Relaxed structures from a DFT study of an ordered alloy with Y on 1 of 8 Al sites in AlN (P63mc); wurtzite structure, neutral Al7YN8 cell of symmetry P3m1, in tension along [0001]

They can include metastable forms, forms that only their symmetry keeps from distorting, and reference structures, such as a clean host or a free molecule. Many lattices were held, and may come from another functional.

The crystal with its guest (Al7YN8), relaxed in r2SCAN with its tensile strain held at 1% and its other strains free:
{"group": "P3m1", "cell": {"a": 6.383, "c": 5.124}, "sites": [["Al", "1c", "2/3", "1/3", 0.507], ["Al", "3d", 0.1614, 0.3228, 0.4964], ["Al", "3d", 0.3295, 0.1647, 0.0055], ["N", "1b", "1/3", "2/3", 0.5578], ["N", "1c", "2/3", "1/3", 0.1251], ["N", "3d", 0.1486, 0.2973, 0.1329], ["N", "3d", 0.3349, 0.1675, 0.6284], ["Y", "1b", "1/3", "2/3", 0.0044]]}

The crystal with its guest (Al7YN8), relaxed in r2SCAN with its tensile strain held at 2.5% and its other strains free:
{"group": "P3m1", "cell": {"a": 6.362, "c": 5.2}, "sites": [["Al", "1a", 0, 0, 0.4931], ["Al", "3d", 0.01, 0.505, 0.5054], ["Al", "3d", 0.1686, 0.3373, 0.995], ["N", "1a", 0, 0, 0.8733], ["N", "1c", "2/3", "1/3", 0.4415], ["N", "3d", 0.0352, 0.5176, 0.8654], ["N", "3d", 0.1661, 0.3321, 0.37], ["Y", "1c", "2/3", "1/3", 0.0006]]}

The crystal with its guest (Al7YN8), relaxed in r2SCAN with its tensile strain held at 5% and its other strains free:
{"group": "P3m1", "cell": {"a": 6.331, "c": 5.327}, "sites": [["Al", "1b", "1/3", "2/3", 0.5075], ["Al", "3d", 0.3425, 0.1712, 0.4922], ["Al", "3d", 0.502, 0.0041, 0.0048], ["N", "1a", 0, 0, 0.5596], ["N", "1b", "1/3", "2/3", 0.1283], ["N", "3d", 0.0006, 0.5003, 0.6318], ["N", "3d", 0.3668, 0.1834, 0.137], ["Y", "1a", 0, 0, 0.9915]]}

The crystal with its guest (Al7YN8), relaxed in r2SCAN with its tensile strain held at 7.5% and its other strains free:
{"group": "P3m1", "cell": {"a": 6.305, "c": 5.453}, "sites": [["Al", "1b", "1/3", "2/3", 0.4907], ["Al", "3d", 0.3416, 0.1708, 0.5099], ["Al", "3d", 0.502, 0.0041, 0.9943], ["N", "1a", 0, 0, 0.4397], ["N", "1b", "1/3", "2/3", 0.8712], ["N", "3d", 0, 0.5, 0.3672], ["N", "3d", 0.3648, 0.1824, 0.8614], ["Y", "1a", 0, 0, 0.016]]}

The crystal with its guest (Al7YN8), relaxed in r2SCAN with its tensile strain held at 10% and its other strains free:
{"group": "P3m1", "cell": {"a": 6.283, "c": 5.58}, "sites": [["Al", "1a", 0, 0, 0.5129], ["Al", "3d", 0.0076, 0.5038, 0.4885], ["Al", "3d", 0.1687, 0.3374, 0.0079], ["N", "1a", 0, 0, 0.1272], ["N", "1c", "2/3", "1/3", 0.5605], ["N", "3d", 0.0293, 0.5147, 0.1398], ["N", "3d", 0.167, 0.334, 0.6325], ["Y", "1c", "2/3", "1/3", 0.9773]]}

The crystal with its guest (Al7YN8), relaxed in r2SCAN with its tensile strain held at 15% and its other strains free, with forces of up to 0.18 eV/Å left:
{"group": "P3m1", "cell": {"a": 6.264, "c": 5.834}, "sites": [["Al", "1b", "1/3", "2/3", 0.662], ["Al", "3d", 0.341, 0.1705, 0.4866], ["Al", "3d", 0.5083, 0.0165, 0.0029], ["N", "1a", 0, 0, 0.561], ["N", "1b", "1/3", "2/3", 0.9996], ["N", "3d", 0.3589, 0.1794, 0.1416], ["N", "3d", 0.5065, 0.0131, 0.6332], ["Y", "1a", 0, 0, 0.9682]]}

The crystal with its guest (Al7YN8), relaxed in r2SCAN with its tensile strain held at 13.75% and its other strains free:
{"group": "P3m1", "cell": {"a": 6.262, "c": 5.77}, "sites": [["Al", "1b", "1/3", "2/3", 0.4659], ["Al", "3d", 0.3396, 0.1698, 0.5139], ["Al", "3d", 0.5023, 0.0045, 0.9837], ["N", "1a", 0, 0, 0.4391], ["N", "1b", "1/3", "2/3", 0.8885], ["N", "3d", 0.3586, 0.1793, 0.8589], ["N", "3d", 0.5016, 0.0032, 0.3735], ["Y", "1a", 0, 0, 0.0324]]}

The crystal with its guest (Al7YN8), relaxed in r2SCAN with its tensile strain held at 12.5% and its other strains free:
{"group": "P3m1", "cell": {"a": 6.266, "c": 5.707}, "sites": [["Al", "1c", "2/3", "1/3", 0.5246], ["Al", "3d", 0.1633, 0.3265, 0.4869], ["Al", "3d", 0.329, 0.1645, 0.0119], ["N", "1b", "1/3", "2/3", 0.5609], ["N", "1c", "2/3", "1/3", 0.1187], ["N", "3d", 0.1532, 0.3064, 0.1407], ["N", "3d", 0.3313, 0.1656, 0.63], ["Y", "1b", "1/3", "2/3", 0.9714]]}

The crystal with its guest (Al7YN8), relaxed in PBEsol with its tensile strain held at 1% and its other strains free:
{"group": "P3m1", "cell": {"a": 6.392, "c": 5.121}, "sites": [["Al", "1a", 0, 0, 0.5067], ["Al", "3d", 0.0104, 0.5052, 0.4973], ["Al", "3d", 0.1682, 0.3364, 0.0053], ["N", "1a", 0, 0, 0.1246], ["N", "1c", "2/3", "1/3", 0.56], ["N", "3d", 0.0349, 0.5175, 0.1323], ["N", "3d", 0.1657, 0.3315, 0.6278], ["Y", "1c", "2/3", "1/3", 0.0047]]}

The crystal with its guest (Al7YN8), relaxed in PBEsol with its tensile strain held at 2.5% and its other strains free:
{"group": "P3m1", "cell": {"a": 6.371, "c": 5.198}, "sites": [["Al", "1c", "2/3", "1/3", 0.5061], ["Al", "3d", 0.1617, 0.3234, 0.4955], ["Al", "3d", 0.3301, 0.165, 0.0045], ["N", "1b", "1/3", "2/3", 0.5609], ["N", "1c", "2/3", "1/3", 0.1261], ["N", "3d", 0.1496, 0.2992, 0.1341], ["N", "3d", 0.3348, 0.1674, 0.6295], ["Y", "1b", "1/3", "2/3", 0.9999]]}

The crystal with its guest (Al7YN8), relaxed in PBEsol with its tensile strain held at 5% and its other strains free:
{"group": "P3m1", "cell": {"a": 6.337, "c": 5.324}, "sites": [["Al", "1a", 0, 0, 0.494], ["Al", "3d", 0.0092, 0.5046, 0.5071], ["Al", "3d", 0.1684, 0.3368, 0.996], ["N", "1a", 0, 0, 0.8721], ["N", "1c", "2/3", "1/3", 0.4377], ["N", "3d", 0.0324, 0.5162, 0.8633], ["N", "3d", 0.1662, 0.3324, 0.3684], ["Y", "1c", "2/3", "1/3", 0.0079]]}

The crystal with its guest (Al7YN8), relaxed in PBEsol with its tensile strain held at 7.5% and its other strains free:
{"group": "P3m1", "cell": {"a": 6.308, "c": 5.451}, "sites": [["Al", "1c", "2/3", "1/3", 0.4923], ["Al", "3d", 0.1625, 0.3249, 0.5093], ["Al", "3d", 0.3298, 0.1649, 0.9956], ["N", "1b", "1/3", "2/3", 0.4371], ["N", "1c", "2/3", "1/3", 0.8708], ["N", "3d", 0.1515, 0.303, 0.8615], ["N", "3d", 0.3336, 0.1668, 0.367], ["Y", "1b", "1/3", "2/3", 0.0156]]}

The crystal with its guest (Al7YN8), relaxed in PBEsol with its tensile strain held at 10% and its other strains free:
{"group": "P3m1", "cell": {"a": 6.286, "c": 5.578}, "sites": [["Al", "1b", "1/3", "2/3", 0.5108], ["Al", "3d", 0.341, 0.1705, 0.489], ["Al", "3d", 0.5018, 0.0036, 0.006], ["N", "1a", 0, 0, 0.5634], ["N", "1b", "1/3", "2/3", 0.1282], ["N", "3d", 0.3616, 0.1808, 0.1398], ["N", "3d", 0.5002, 0.0004, 0.6331], ["Y", "1a", 0, 0, 0.9781]]}

The crystal with its guest (Al7YN8), relaxed in PBEsol with its tensile strain held at 12.5% and its other strains free:
{"group": "P3m1", "cell": {"a": 6.268, "c": 5.705}, "sites": [["Al", "1b", "1/3", "2/3", 0.5169], ["Al", "3d", 0.3403, 0.1702, 0.4876], ["Al", "3d", 0.5018, 0.0036, 0.0092], ["N", "1a", 0, 0, 0.5635], ["N", "1b", "1/3", "2/3", 0.1247], ["N", "3d", 0.3592, 0.1796, 0.1405], ["N", "3d", 0.5007, 0.0014, 0.6316], ["Y", "1a", 0, 0, 0.9721]]}

The crystal with its guest (Al7YN8), relaxed in PBEsol with its tensile strain held at 15% and its other strains free, with forces of up to 0.13 eV/Å left:
{"group": "P3m1", "cell": {"a": 6.274, "c": 5.831}, "sites": [["Al", "1a", 0, 0, 0.661], ["Al", "3d", 0.0071, 0.5036, 0.487], ["Al", "3d", 0.1752, 0.3504, 0.0028], ["N", "1a", 0, 0, 0.0012], ["N", "1c", "2/3", "1/3", 0.5632], ["N", "3d", 0.0235, 0.5118, 0.1415], ["N", "3d", 0.1733, 0.3465, 0.6322], ["Y", "1c", "2/3", "1/3", 0.9676]]}

The crystal with its guest (Al7YN8), relaxed in PBEsol with its tensile strain held at 14.37% and its other strains free:
{"group": "P3m1", "cell": {"a": 6.259, "c": 5.799}, "sites": [["Al", "1c", "2/3", "1/3", 0.5256], ["Al", "3d", 0.1634, 0.3269, 0.4867], ["Al", "3d", 0.3294, 0.1647, 0.0133], ["N", "1b", "1/3", "2/3", 0.5635], ["N", "1c", "2/3", "1/3", 0.1181], ["N", "3d", 0.1548, 0.3096, 0.1409], ["N", "3d", 0.3308, 0.1654, 0.6288], ["Y", "1b", "1/3", "2/3", 0.9678]]}

The crystal with its guest (Al7YN8), relaxed in PBEsol with its tensile strain held at 14.68% and its other strains free:
{"group": "P3m1", "cell": {"a": 6.258, "c": 5.815}, "sites": [["Al", "1c", "2/3", "1/3", 0.5289], ["Al", "3d", 0.1635, 0.327, 0.4864], ["Al", "3d", 0.3293, 0.1646, 0.0144], ["N", "1b", "1/3", "2/3", 0.5636], ["N", "1c", "2/3", "1/3", 0.1156], ["N", "3d", 0.155, 0.31, 0.141], ["N", "3d", 0.3304, 0.1652, 0.6278], ["Y", "1b", "1/3", "2/3", 0.9671]]}

The crystal with its guest (Al7YN8), relaxed in PBEsol with its tensile strain held at 14.06% and its other strains free:
{"group": "P3m1", "cell": {"a": 6.261, "c": 5.784}, "sites": [["Al", "1b", "1/3", "2/3", 0.5315], ["Al", "3d", 0.3397, 0.1698, 0.4863], ["Al", "3d", 0.5021, 0.0041, 0.012], ["N", "1a", 0, 0, 0.5634], ["N", "1b", "1/3", "2/3", 0.1135], ["N", "3d", 0.3575, 0.1787, 0.1409], ["N", "3d", 0.5016, 0.0033, 0.6297], ["Y", "1a", 0, 0, 0.9687]]}

The crystal with its guest (Al7YN8), relaxed in PBEsol with its tensile strain held at 13.39% and its other strains free, with forces of up to 0.11 eV/Å left:
{"group": "P3m1", "cell": {"a": 6.265, "c": 5.75}, "sites": [["Al", "1a", 0, 0, 0.5242], ["Al", "3d", 0.0068, 0.5034, 0.4871], ["Al", "3d", 0.1686, 0.3373, 0.0114], ["N", "1a", 0, 0, 0.1189], ["N", "1c", "2/3", "1/3", 0.5625], ["N", "3d", 0.0248, 0.5124, 0.1411], ["N", "3d", 0.1678, 0.3356, 0.6304], ["Y", "1c", "2/3", "1/3", 0.9688]]}

The crystal with its guest (Al7YN8), relaxed in PBEsol with its tensile strain held at 12.95% and its other strains free:
{"group": "P3m1", "cell": {"a": 6.266, "c": 5.727}, "sites": [["Al", "1a", 0, 0, 0.5212], ["Al", "3d", 0.0069, 0.5034, 0.4871], ["Al", "3d", 0.1685, 0.337, 0.0103], ["N", "1a", 0, 0, 0.1214], ["N", "1c", "2/3", "1/3", 0.5636], ["N", "3d", 0.0253, 0.5127, 0.1406], ["N", "3d", 0.1676, 0.3353, 0.6309], ["Y", "1c", "2/3", "1/3", 0.9712]]}

The crystal with its guest (Al7YN8), relaxed in PBEsol with its tensile strain held at 13.75% and its other strains free:
{"group": "P3m1", "cell": {"a": 6.262, "c": 5.768}, "sites": [["Al", "1a", 0, 0, 0.5286], ["Al", "3d", 0.0065, 0.5032, 0.4865], ["Al", "3d", 0.1687, 0.3374, 0.0114], ["N", "1a", 0, 0, 0.1158], ["N", "1c", "2/3", "1/3", 0.5635], ["N", "3d", 0.0244, 0.5122, 0.1409], ["N", "3d", 0.1681, 0.3362, 0.6301], ["Y", "1c", "2/3", "1/3", 0.9694]]}

The crystal with its guest (Al7YN8), relaxed in RPBE with its tensile strain held at 1% and its other strains free:
{"group": "P3m1", "cell": {"a": 6.464, "c": 5.192}, "sites": [["Al", "1a", 0, 0, 0.5069], ["Al", "3d", 0.0104, 0.5052, 0.4963], ["Al", "3d", 0.1687, 0.3373, 0.0055], ["N", "1a", 0, 0, 0.1252], ["N", "1c", "2/3", "1/3", 0.5604], ["N", "3d", 0.0347, 0.5174, 0.1325], ["N", "3d", 0.1659, 0.3318, 0.6282], ["Y", "1c", "2/3", "1/3", 0.0042]]}

The crystal with its guest (Al7YN8), relaxed in RPBE with its tensile strain held at 2.5% and its other strains free:
{"group": "P3m1", "cell": {"a": 6.444, "c": 5.269}, "sites": [["Al", "1a", 0, 0, 0.4933], ["Al", "3d", 0.0098, 0.5049, 0.5054], ["Al", "3d", 0.1687, 0.3374, 0.9951], ["N", "1a", 0, 0, 0.8734], ["N", "1c", "2/3", "1/3", 0.4389], ["N", "3d", 0.0339, 0.517, 0.8658], ["N", "3d", 0.1661, 0.3321, 0.3703], ["Y", "1c", "2/3", "1/3", 0.0007]]}

The crystal with its guest (Al7YN8), relaxed in RPBE with its tensile strain held at 5% and its other strains free:
{"group": "P3m1", "cell": {"a": 6.413, "c": 5.398}, "sites": [["Al", "1a", 0, 0, 0.5075], ["Al", "3d", 0.009, 0.5045, 0.4922], ["Al", "3d", 0.1687, 0.3375, 0.0048], ["N", "1a", 0, 0, 0.1283], ["N", "1c", "2/3", "1/3", 0.5621], ["N", "3d", 0.0322, 0.5161, 0.1364], ["N", "3d", 0.1664, 0.3327, 0.6314], ["Y", "1c", "2/3", "1/3", 0.9916]]}

The crystal with its guest (Al7YN8), relaxed in RPBE with its tensile strain held at 7.5% and its other strains free:
{"group": "P3m1", "cell": {"a": 6.387, "c": 5.527}, "sites": [["Al", "1a", 0, 0, 0.5099], ["Al", "3d", 0.0082, 0.5041, 0.4901], ["Al", "3d", 0.1687, 0.3374, 0.0061], ["N", "1a", 0, 0, 0.1282], ["N", "1c", "2/3", "1/3", 0.5627], ["N", "3d", 0.0303, 0.5151, 0.1379], ["N", "3d", 0.1667, 0.3333, 0.6321], ["Y", "1c", "2/3", "1/3", 0.9845]]}

The crystal with its guest (Al7YN8), relaxed in RPBE with its tensile strain held at 10% and its other strains free:
{"group": "P3m1", "cell": {"a": 6.366, "c": 5.655}, "sites": [["Al", "1a", 0, 0, 0.5144], ["Al", "3d", 0.0074, 0.5037, 0.4888], ["Al", "3d", 0.1687, 0.3375, 0.0086], ["N", "1a", 0, 0, 0.1258], ["N", "1c", "2/3", "1/3", 0.563], ["N", "3d", 0.028, 0.514, 0.1391], ["N", "3d", 0.167, 0.334, 0.6312], ["Y", "1c", "2/3", "1/3", 0.978]]}

The crystal with its guest (Al7YN8), relaxed in RPBE with its tensile strain held at 12.81% and its other strains free:
{"group": "P3m1", "cell": {"a": 6.35, "c": 5.8}, "sites": [["Al", "1a", 0, 0, 0.5301], ["Al", "3d", 0.0064, 0.5032, 0.487], ["Al", "3d", 0.1688, 0.3376, 0.015], ["N", "1a", 0, 0, 0.1145], ["N", "1c", "2/3", "1/3", 0.5631], ["N", "3d", 0.025, 0.5125, 0.1399], ["N", "3d", 0.168, 0.3359, 0.6266], ["Y", "1c", "2/3", "1/3", 0.9708]]}

The crystal with its guest (Al7YN8), relaxed in RPBE with its tensile strain held at 12.5% and its other strains free:
{"group": "P3m1", "cell": {"a": 6.351, "c": 5.784}, "sites": [["Al", "1b", "1/3", "2/3", 0.4702], ["Al", "3d", 0.3399, 0.1699, 0.5129], ["Al", "3d", 0.5022, 0.0043, 0.9864], ["N", "1a", 0, 0, 0.437], ["N", "1b", "1/3", "2/3", 0.8855], ["N", "3d", 0.3588, 0.1794, 0.8602], ["N", "3d", 0.5013, 0.0025, 0.3722], ["Y", "1a", 0, 0, 0.028]]}

The crystal with its guest (Al7YN8), relaxed in RPBE with its tensile strain held at 11.69% and its other strains free:
{"group": "P3m1", "cell": {"a": 6.356, "c": 5.742}, "sites": [["Al", "1c", "2/3", "1/3", 0.5228], ["Al", "3d", 0.1631, 0.3262, 0.4881], ["Al", "3d", 0.3289, 0.1645, 0.0115], ["N", "1b", "1/3", "2/3", 0.5621], ["N", "1c", "2/3", "1/3", 0.1194], ["N", "3d", 0.1534, 0.3068, 0.1395], ["N", "3d", 0.3316, 0.1658, 0.6298], ["Y", "1b", "1/3", "2/3", 0.9731]]}

The crystal with its guest (Al7YN8), relaxed in RPBE with its tensile strain held at 12.14% and its other strains free:
{"group": "P3m1", "cell": {"a": 6.353, "c": 5.765}, "sites": [["Al", "1b", "1/3", "2/3", 0.5269], ["Al", "3d", 0.34, 0.17, 0.4874], ["Al", "3d", 0.5021, 0.0042, 0.0126], ["N", "1a", 0, 0, 0.563], ["N", "1b", "1/3", "2/3", 0.1169], ["N", "3d", 0.3593, 0.1796, 0.1396], ["N", "3d", 0.5011, 0.0022, 0.6285], ["Y", "1a", 0, 0, 0.9727]]}
